Relaxed crystal structures

InTe (C2/m), relaxed in HSE06+D3:
{"group": "C2/m", "cell": {"a": 17.548, "b": 4.281, "c": 10.651, "beta": 98.75}, "sites": [["In", "4i", 0.0671, 0, 0.0874], ["In", "4i", 0.2464, 0, 0.7055], ["In", "4i", 0.3653, 0, 0.5652], ["Te", "4i", 0.0364, 0, 0.342], ["Te", "4i", 0.3328, 0, 0.9516], ["Te", "4i", 0.3586, 0, 0.3008]]}

GaAl3Te4 (R-3m), relaxed in HSE06+D3:
{"group": "R-3m", "cell": {"a": 8.073, "c": 24.913}, "sites": [["Ga", "6c", 0, 0, 0.0487], ["Al", "18h", 0.5, 0.5, 0.0505], ["Te", "6c", 0, 0, 0.2324], ["Te", "18h", 0.5007, 0.4993, 0.2329]]}

GaAl2Te3 (C2/m), relaxed in HSE06+D3:
{"group": "C2/m", "cell": {"a": 6.994, "b": 12.111, "c": 8.613, "beta": 105.75}, "sites": [["Ga", "4i", 0.0491, 0, 0.1461], ["Al", "8j", 0.0509, 0.3334, 0.1517], ["Te", "4i", 0.7694, 0, 0.3014], ["Te", "8j", 0.7668, 0.3342, 0.3014]]}

InAl2Te3 (C2/m), relaxed in HSE06+D3:
{"group": "C2/m", "cell": {"a": 7.123, "b": 12.347, "c": 8.781, "beta": 105.78}, "sites": [["In", "4i", 0.0519, 0, 0.1604], ["Al", "8j", 0.0501, 0.3345, 0.1504], ["Te", "4i", 0.7487, 0, 0.3093], ["Te", "8j", 0.7783, 0.3224, 0.3043]]}

InGaAl4Te6 (Cm), relaxed in HSE06+D3:
{"group": "Cm", "cell": {"a": 7.053, "b": 12.217, "c": 8.701, "beta": 105.7}, "sites": [["In", "2a", 0.052, 0, 0.158], ["Ga", "2a", 0.9508, 0, 0.8515], ["Al", "4b", 0.0542, 0.3336, 0.1651], ["Al", "4b", 0.9531, 0.3338, 0.8628], ["Te", "2a", 0.7578, 0, 0.3201], ["Te", "4b", 0.7799, 0.3256, 0.3193], ["Te", "2a", 0.2395, 0, 0.709], ["Te", "4b", 0.2345, 0.3314, 0.7118]]}

AlTe (C2/m), relaxed in HSE06+D3:
{"group": "C2/m", "cell": {"a": 17.263, "b": 4.055, "c": 10.387, "beta": 105.06}, "sites": [["Al", "4i", 0.0668, 0, 0.0866], ["Al", "4i", 0.2501, 0, 0.6976], ["Al", "4i", 0.3568, 0, 0.5722], ["Te", "4i", 0.0457, 0, 0.3313], ["Te", "4i", 0.3404, 0, 0.9459], ["Te", "4i", 0.3501, 0, 0.3166]]}

AlTe (P-6m2), relaxed in HSE06+D3:
{"group": "P-6m2", "cell": {"a": 4.026, "c": 16.736}, "sites": [["Al", "2g", 0, 0, 0.0757], ["Al", "2h", "1/3", "2/3", 0.4243], ["Te", "2h", "1/3", "2/3", 0.1512], ["Te", "2i", "2/3", "1/3", 0.3487]]}
